Relaxed structures from a DFT study of Zn on Ga's site at the Ga core of the 90° Shockley partial in GaP (F-43m)

They can include metastable forms and reference structures, such as a clean host or a free molecule. Learned potentials proposed many of the starting structures, and made any amorphous part.

The defect in the dipole's cell (Ga287P288Zn, charge -1), relaxed in r2SCAN:
576
Lattice="18.8726 -18.9398 0.0166 21.1277 18.9398 -0.0294 0 0 15.4207" pbc="T T T"
Ga 21.849 -15.38 0.011
P 15.073 -13.011 0.011
P 21.75 -13.016 0.007
Ga 17.308 -12.219 0.011
P 17.278 -9.855 0.008
P 10.561 -9.849 0.022
Ga 19.509 -9.07 0.006
P 19.547 -6.705 0.006
P 26.16 -6.718 0.001
Ga 28.376 -5.964 0.02
Ga 15.099 -5.894 0.001
Ga 21.774 -5.915 0.003
Ga 8.255 -5.838 0.02
P 28.439 -3.595 0.016
P 34.83 -3.647 -0.007
P 8.187 -3.5 0.02
P 21.9 -3.549 0.001
Ga 3.657 -2.757 0.014
Ga 17.49 -2.759 0
P 17.833 -0.409 0
Ga 1.052 0.397 0.015
Ga 7.606 0.404 0.042
P 34.079 2.717 0.003
P 20.335 2.758 -0.004
Ga 15.998 3.599 -0.001
Ga 22.573 3.562 -0.007
Ga 36.307 3.567 -0.012
P 16.073 5.945 0.005
P 22.682 5.922 -0.002
P 29.433 5.87 0.034
Ga 18.276 6.718 -0.002
Ga 24.921 6.706 0.003
Ga 31.678 6.701 0.001
P 11.668 9.048 -0.011
P 18.295 9.072 0.003
P 24.954 9.069 -0.001
Ga 13.876 9.809 0.026
Ga 20.504 9.867 -0.005
Ga 27.189 9.871 0.011
P 20.463 12.228 -0.009
P 27.163 12.232 -0.005
Ga 16.047 12.943 -0.006
Ga 22.679 13.021 -0.012
P 22.563 15.382 -0.021
Ga 18.122 16.15 -0.021
P 3.295 -0.401 0.066
Ga 29.415 3.482 0.088
P 13.85 12.157 0.068
Ga 30.659 -2.893 0.224
Ga 13.371 0.568 0.228
P 31.26 -0.599 0.748
Ga 11.129 0.566 1.261
P 33.326 -0.598 1.642
P 11.793 -3.433 1.785
P 10.552 2.826 1.823
P 16.322 -16.17 1.935
Ga 18.543 -15.37 1.939
P 18.429 -13.012 1.936
P 25.04 -12.979 1.914
Ga 13.916 -12.246 1.94
Ga 20.649 -12.225 1.934
P 13.911 -9.863 1.934
P 20.615 -9.864 1.931
P 27.218 -9.861 1.915
Ga 16.156 -9.065 1.938
Ga 22.828 -9.07 1.931
Ga 29.439 -9.144 1.928
P 29.431 -6.807 1.935
P 16.198 -6.695 1.941
P 22.859 -6.711 1.929
P 9.459 -6.617 1.934
Ga 18.443 -5.913 1.935
Ga 25.074 -5.938 1.926
Ga 11.728 -5.79 1.885
P 25.169 -3.575 1.922
P 18.575 -3.548 1.938
Ga 33.749 -2.921 1.933
Ga 27.381 -2.822 1.936
Ga 14.106 -2.721 1.916
Ga 20.819 -2.749 1.925
P 27.707 -0.461 1.867
P 21.146 -0.394 1.906
Ga 23.407 0.407 1.857
Ga 37.753 0.411 1.894
P 4.071 2.761 1.921
P 17.04 2.754 1.926
P 23.698 2.76 1.91
Ga 32.838 3.441 1.932
Ga 25.977 3.527 1.919
Ga 6.241 3.612 1.888
Ga 19.251 3.552 1.926
Ga 12.713 3.66 1.895
P 32.794 5.843 1.919
P 19.359 5.915 1.927
P 26.056 5.9 1.924
P 12.764 5.991 1.923
Ga 8.369 6.737 1.872
Ga 14.977 6.711 1.932
Ga 21.577 6.715 1.926
P 14.984 9.056 1.949
P 21.612 9.079 1.925
P 28.338 9.072 1.938
Ga 17.186 9.842 1.932
Ga 23.838 9.875 1.925
P 17.147 12.197 1.931
P 23.81 12.24 1.92
Ga 19.345 13.001 1.92
Ga 26.041 13.051 1.921
P 19.23 15.361 1.907
Ga 21.425 16.168 1.904
P 21.102 18.529 1.905
Ga 9.444 -9.006 1.951
Ga 31.627 -6.058 2.039
P 4.817 -3.526 1.954
Ga 7.063 -2.695 1.953
P 14.631 -0.397 1.974
Ga 4.454 0.402 1.977
Ga 16.822 0.387 1.95
Ga 28.312 6.684 1.965
P 6.731 -0.332 2.089
P 30.49 2.658 2.067
P 31.586 -3.718 2.172
Ga 29.858 0.369 2.375
P 11.312 -0.351 3.507
Ga 10.787 -2.658 3.75
Ga 26.6 0.387 3.746
Ga 34.3 0.389 3.716
Ga 26.117 -9.115 3.847
P 12.822 -6.64 3.84
Ga 24.119 -2.766 3.845
P 24.395 -0.407 3.82
P 36.593 -0.414 3.761
Ga 1.072 0.402 3.84
P 34.05 2.739 3.837
P 13.743 2.76 3.812
P 20.349 2.76 3.85
P 7.282 2.886 3.834
Ga 15.947 3.538 3.847
Ga 22.588 3.559 3.842
Ga 36.301 3.554 3.825
Ga 9.48 3.651 3.762
P 22.696 5.925 3.848
P 9.465 5.993 3.794
Ga 11.671 6.737 3.847
Ga 24.936 6.718 3.849
P 24.978 9.092 3.849
P 20.455 12.216 3.848
P 27.223 12.296 3.845
Ga 22.669 13.011 3.844
P 22.547 15.37 3.836
Ga 18.122 16.169 3.826
P 19.649 -16.176 3.864
Ga 21.857 -15.381 3.867
P 15.069 -13.023 3.862
P 21.746 -13.022 3.861
Ga 17.305 -12.228 3.862
Ga 23.95 -12.23 3.855
P 10.561 -9.86 3.873
P 17.28 -9.865 3.86
P 23.909 -9.876 3.856
Ga 19.51 -9.076 3.859
Ga 12.799 -9.023 3.859
P 26.118 -6.772 3.854
P 19.551 -6.713 3.857
Ga 28.337 -6.091 3.862
Ga 15.085 -5.873 3.87
Ga 21.774 -5.916 3.854
Ga 8.346 -5.76 3.866
P 28.33 -3.768 3.851
P 21.896 -3.555 3.85
P 34.837 -3.621 3.877
P 15.195 -3.505 3.879
P 8.364 -3.352 3.866
Ga 3.631 -2.766 3.865
Ga 17.476 -2.743 3.868
P 3.296 -0.406 3.861
P 17.829 -0.393 3.912
Ga 13.519 0.378 3.877
Ga 20.08 0.402 3.865
P 27.075 2.717 3.871
P 16.044 5.902 3.858
P 29.427 5.863 3.919
Ga 18.254 6.691 3.853
Ga 31.68 6.687 3.856
P 11.664 9.076 3.856
P 18.283 9.05 3.855
Ga 13.884 9.799 3.884
Ga 20.493 9.854 3.852
Ga 27.22 9.91 3.857
P 13.867 12.137 3.925
Ga 16.047 12.959 3.865
Ga 29.4 3.475 3.985
Ga 30.445 -2.921 4.101
Ga 7.723 0.573 4.087
P 29.878 -0.613 4.644
Ga 9.946 0.566 5.153
P 27.804 -0.603 5.512
P 33.419 -0.465 5.69
Ga 37.729 0.401 5.701
P 10.518 2.817 5.676
Ga 12.72 3.567 5.745
Ga 8.373 6.729 5.737
P 21.115 18.54 5.734
P 16.301 -16.178 5.785
Ga 18.53 -15.382 5.79
P 18.421 -13.021 5.791
P 25.04 -12.983 5.795
Ga 13.95 -12.213 5.792
Ga 20.642 -12.233 5.79
P 20.608 -9.871 5.788
P 27.22 -9.864 5.775
P 13.93 -9.844 5.782
Ga 16.172 -9.06 5.787
Ga 22.821 -9.078 5.781
Ga 29.435 -9.124 5.801
Ga 9.444 -9.021 5.8
P 29.43 -6.784 5.81
P 16.214 -6.697 5.783
P 22.848 -6.722 5.784
P 9.453 -6.629 5.797
Ga 25.063 -5.963 5.782
Ga 18.456 -5.914 5.785
Ga 11.715 -5.813 5.78
P 4.803 -3.552 5.785
P 18.591 -3.554 5.782
P 25.136 -3.608 5.781
P 11.764 -3.424 5.782
Ga 27.344 -2.912 5.761
Ga 20.831 -2.753 5.781
Ga 33.73 -2.832 5.789
Ga 7.03 -2.702 5.774
Ga 14.086 -2.682 5.822
P 21.157 -0.4 5.785
Ga 4.294 0.393 5.819
Ga 16.677 0.399 5.831
Ga 23.385 0.418 5.766
P 4.066 2.764 5.782
P 17.022 2.754 5.781
P 23.682 2.77 5.778
Ga 19.247 3.544 5.775
Ga 32.92 3.547 5.804
Ga 6.247 3.606 5.785
Ga 25.945 3.555 5.774
P 12.751 5.926 5.762
P 19.356 5.91 5.78
P 26.045 5.92 5.785
P 32.843 5.913 5.781
Ga 14.96 6.688 5.788
Ga 21.577 6.707 5.775
Ga 28.298 6.707 5.82
P 14.978 9.039 5.808
P 21.611 9.071 5.777
P 28.332 9.087 5.793
Ga 17.183 9.826 5.783
Ga 23.838 9.864 5.776
P 17.152 12.18 5.782
P 23.804 12.227 5.77
Ga 19.344 13.006 5.773
Ga 26.034 13.03 5.767
P 19.229 15.37 5.759
Ga 21.426 16.175 5.761
Ga 31.635 -6.047 5.864
P 31.603 -3.704 5.949
P 6.481 -0.386 5.854
P 14.384 -0.327 5.938
P 30.685 2.705 5.926
Ga 31.283 0.41 6.229
P 9.796 -0.374 7.369
Ga 10.409 -2.668 7.618
P 24.548 -0.405 7.632
Ga 26.85 0.391 7.583
Ga 34.533 0.375 7.572
Ga 9.495 3.62 7.621
P 19.641 -16.177 7.72
Ga 21.849 -15.381 7.722
P 15.075 -13.015 7.721
P 21.75 -13.017 7.717
Ga 17.309 -12.222 7.722
Ga 23.947 -12.192 7.709
P 10.561 -9.853 7.732
P 17.281 -9.858 7.719
P 23.922 -9.84 7.71
Ga 19.511 -9.071 7.717
Ga 26.138 -9.074 7.701
Ga 12.806 -9.046 7.711
P 12.846 -6.671 7.69
P 19.551 -6.707 7.717
P 26.16 -6.718 7.711
Ga 28.376 -5.965 7.731
Ga 8.272 -5.87 7.728
Ga 15.105 -5.899 7.712
Ga 21.777 -5.915 7.713
P 28.439 -3.595 7.726
P 34.829 -3.647 7.703
P 8.178 -3.512 7.725
P 15.234 -3.539 7.707
P 21.904 -3.549 7.711
Ga 3.661 -2.755 7.725
Ga 17.501 -2.757 7.711
Ga 24.131 -2.754 7.704
P 17.835 -0.407 7.71
P 36.736 -0.422 7.659
Ga 1.051 0.397 7.726
Ga 20.063 0.403 7.694
P 27.112 2.737 7.676
P 34.079 2.716 7.714
P 7.332 2.772 7.693
P 20.337 2.76 7.706
P 13.811 2.882 7.701
Ga 16.001 3.602 7.709
Ga 22.575 3.564 7.704
Ga 36.308 3.564 7.699
P 16.073 5.947 7.716
P 22.684 5.924 7.708
P 29.432 5.869 7.744
P 9.461 5.964 7.659
Ga 11.672 6.704 7.687
Ga 18.277 6.719 7.709
Ga 24.924 6.708 7.713
Ga 31.679 6.696 7.711
P 11.667 9.046 7.699
P 18.296 9.073 7.713
P 24.958 9.074 7.71
Ga 13.875 9.807 7.736
Ga 20.505 9.868 7.705
Ga 27.195 9.872 7.721
P 20.464 12.229 7.701
P 27.168 12.239 7.705
Ga 16.046 12.943 7.704
Ga 22.681 13.022 7.699
P 22.567 15.382 7.689
Ga 18.12 16.149 7.69
P 3.296 -0.401 7.777
Ga 7.592 0.384 7.758
Ga 29.415 3.481 7.799
P 13.85 12.156 7.778
Ga 30.658 -2.893 7.934
Ga 13.384 0.58 7.942
P 31.26 -0.599 8.459
Ga 11.161 0.575 9.013
P 33.325 -0.598 9.353
P 11.777 -3.423 9.499
P 10.552 2.827 9.533
P 16.323 -16.17 9.646
Ga 18.543 -15.371 9.649
P 18.43 -13.013 9.646
P 25.04 -12.982 9.622
Ga 13.917 -12.25 9.65
Ga 20.649 -12.226 9.644
P 13.914 -9.868 9.643
P 20.615 -9.865 9.642
P 27.217 -9.861 9.624
Ga 16.159 -9.068 9.647
Ga 22.829 -9.07 9.64
Ga 29.439 -9.144 9.638
P 29.431 -6.807 9.645
P 22.86 -6.711 9.639
Ga 18.447 -5.914 9.644
Ga 25.075 -5.938 9.637
Ga 11.718 -5.808 9.588
P 25.17 -3.575 9.633
P 18.581 -3.549 9.646
Ga 33.748 -2.921 9.644
Ga 27.382 -2.822 9.647
Ga 14.128 -2.701 9.616
Ga 20.824 -2.749 9.634
P 27.707 -0.461 9.577
P 21.148 -0.394 9.616
Ga 23.408 0.408 9.567
Ga 37.752 0.411 9.604
P 4.072 2.761 9.631
P 17.042 2.757 9.637
P 23.699 2.761 9.621
Ga 32.838 3.44 9.643
Ga 25.977 3.528 9.629
Ga 6.244 3.608 9.6
Ga 19.253 3.554 9.637
Ga 12.715 3.663 9.609
P 32.794 5.842 9.631
P 19.361 5.916 9.637
P 26.056 5.901 9.635
P 12.762 5.993 9.634
Ga 8.368 6.738 9.582
Ga 14.977 6.711 9.644
Ga 21.579 6.717 9.637
P 21.614 9.08 9.635
Ga 17.186 9.842 9.642
Ga 23.841 9.877 9.636
P 17.147 12.197 9.642
P 23.813 12.242 9.63
Ga 19.345 13.001 9.63
Ga 26.045 13.05 9.638
P 19.23 15.361 9.617
Ga 21.425 16.168 9.614
P 21.102 18.529 9.615
Ga 9.444 -9.016 9.665
P 16.202 -6.697 9.65
P 9.454 -6.624 9.653
Ga 31.626 -6.059 9.749
P 4.827 -3.526 9.661
Ga 7.069 -2.685 9.703
P 14.636 -0.384 9.689
Ga 4.451 0.402 9.69
Ga 16.831 0.391 9.663
Ga 28.312 6.683 9.676
P 14.984 9.056 9.659
P 28.337 9.072 9.65
P 6.735 -0.328 9.811
P 30.49 2.658 9.777
P 31.585 -3.718 9.882
Ga 29.858 0.368 10.086
P 11.308 -0.347 11.243
Ga 34.301 0.389 11.426
P 12.82 -6.637 11.544
Ga 10.79 -2.655 11.503
P 24.395 -0.407 11.53
P 36.594 -0.414 11.471
Ga 1.072 0.402 11.55
Ga 26.6 0.387 11.456
P 34.05 2.739 11.548
P 13.743 2.76 11.525
P 7.28 2.887 11.547
Ga 36.301 3.554 11.536
Ga 9.477 3.655 11.476
P 9.464 5.997 11.502
P 22.548 15.371 11.543
Ga 18.122 16.169 11.536
P 19.649 -16.176 11.575
Ga 21.857 -15.38 11.578
P 15.07 -13.023 11.573
P 21.746 -13.022 11.571
Ga 17.305 -12.228 11.572
Ga 23.95 -12.229 11.564
P 10.561 -9.859 11.587
P 17.28 -9.865 11.571
P 23.909 -9.876 11.565
Ga 19.51 -9.076 11.569
Ga 26.117 -9.114 11.557
Ga 12.798 -9.021 11.562
P 26.118 -6.772 11.565
P 19.551 -6.713 11.568
Ga 28.337 -6.091 11.572
Ga 15.084 -5.871 11.574
Ga 21.774 -5.916 11.565
Ga 8.346 -5.757 11.593
P 28.33 -3.768 11.561
P 21.897 -3.555 11.561
P 34.837 -3.621 11.587
P 15.196 -3.504 11.58
P 8.366 -3.351 11.598
Ga 3.634 -2.766 11.578
Ga 24.119 -2.766 11.556
Ga 17.477 -2.743 11.57
P 3.295 -0.406 11.572
P 17.832 -0.393 11.623
Ga 13.519 0.377 11.601
Ga 20.082 0.402 11.575
P 27.075 2.717 11.581
P 20.349 2.76 11.56
Ga 15.948 3.539 11.56
Ga 22.588 3.559 11.553
P 16.045 5.902 11.569
P 22.696 5.925 11.559
P 29.427 5.863 11.63
Ga 11.67 6.739 11.56
Ga 18.255 6.691 11.564
Ga 24.936 6.719 11.561
Ga 31.68 6.688 11.567
P 11.664 9.077 11.566
P 18.284 9.051 11.565
P 24.978 9.092 11.56
Ga 13.884 9.8 11.595
Ga 20.493 9.855 11.563
Ga 27.22 9.911 11.571
P 13.867 12.138 11.635
P 20.455 12.216 11.557
P 27.223 12.296 11.561
Ga 16.047 12.96 11.575
Ga 22.67 13.012 11.555
Ga 29.401 3.475 11.695
Ga 30.445 -2.921 11.812
Ga 7.737 0.577 11.814
P 29.878 -0.613 12.355
Ga 9.946 0.574 12.909
P 27.804 -0.603 13.223
P 33.42 -0.465 13.401
Ga 37.73 0.401 13.411
P 10.519 2.832 13.384
Ga 8.373 6.73 13.448
P 21.115 18.54 13.444
P 16.301 -16.177 13.496
Ga 18.53 -15.381 13.501
P 18.421 -13.02 13.502
P 25.038 -12.978 13.503
Ga 13.949 -12.209 13.501
Ga 20.642 -12.233 13.5
P 20.607 -9.87 13.499
P 27.22 -9.862 13.486
P 13.928 -9.839 13.49
Ga 16.169 -9.056 13.496
Ga 22.821 -9.078 13.492
Ga 29.435 -9.123 13.512
Ga 9.444 -9.007 13.514
P 29.43 -6.783 13.521
P 16.21 -6.694 13.492
P 22.847 -6.722 13.494
P 9.457 -6.619 13.518
Ga 25.062 -5.963 13.493
Ga 18.452 -5.913 13.494
Ga 11.722 -5.785 13.485
P 4.797 -3.551 13.494
P 18.585 -3.553 13.491
P 25.136 -3.608 13.492
P 11.777 -3.421 13.5
Ga 27.343 -2.912 13.472
Ga 20.827 -2.754 13.491
Ga 33.731 -2.831 13.5
Ga 7.029 -2.706 13.526
Ga 14.068 -2.698 13.522
P 21.157 -0.4 13.497
Ga 4.297 0.394 13.529
Ga 16.674 0.395 13.543
Ga 23.384 0.418 13.477
P 4.064 2.765 13.492
P 17.022 2.752 13.492
P 23.682 2.769 13.489
Ga 19.245 3.542 13.485
Ga 32.92 3.548 13.515
Ga 6.244 3.613 13.496
Ga 12.721 3.571 13.459
Ga 25.945 3.555 13.484
P 12.753 5.93 13.473
P 19.355 5.909 13.49
P 26.045 5.92 13.495
P 32.843 5.914 13.492
Ga 14.961 6.69 13.499
Ga 21.576 6.706 13.486
Ga 28.298 6.709 13.531
P 14.979 9.04 13.518
P 21.61 9.07 13.488
P 28.333 9.088 13.505
Ga 17.184 9.827 13.493
Ga 23.836 9.863 13.487
P 17.153 12.181 13.492
P 23.802 12.226 13.481
Ga 19.345 13.006 13.483
Ga 26.031 13.032 13.484
P 19.23 15.37 13.468
Ga 21.427 16.176 13.47
Ga 31.635 -6.047 13.575
P 6.478 -0.384 13.568
P 30.685 2.705 13.637
P 31.604 -3.703 13.659
P 14.388 -0.339 13.65
Ga 31.284 0.41 13.94
P 9.762 -0.391 15.075
Zn 10.422 -2.677 15.334
P 24.547 -0.406 15.343
Ga 26.849 0.391 15.293
Ga 34.534 0.375 15.282
Ga 9.492 3.623 15.333
P 19.64 -16.177 15.431
Ga 23.946 -12.191 15.42
P 23.921 -9.839 15.421
Ga 26.138 -9.074 15.412
Ga 12.805 -9.036 15.421
P 12.843 -6.666 15.399
P 15.228 -3.537 15.418
Ga 24.128 -2.754 15.414
P 36.737 -0.421 15.37
Ga 20.06 0.401 15.405
P 27.112 2.737 15.386
P 7.326 2.787 15.402
P 13.81 2.873 15.411
P 9.462 5.968 15.369
Ga 11.673 6.706 15.398
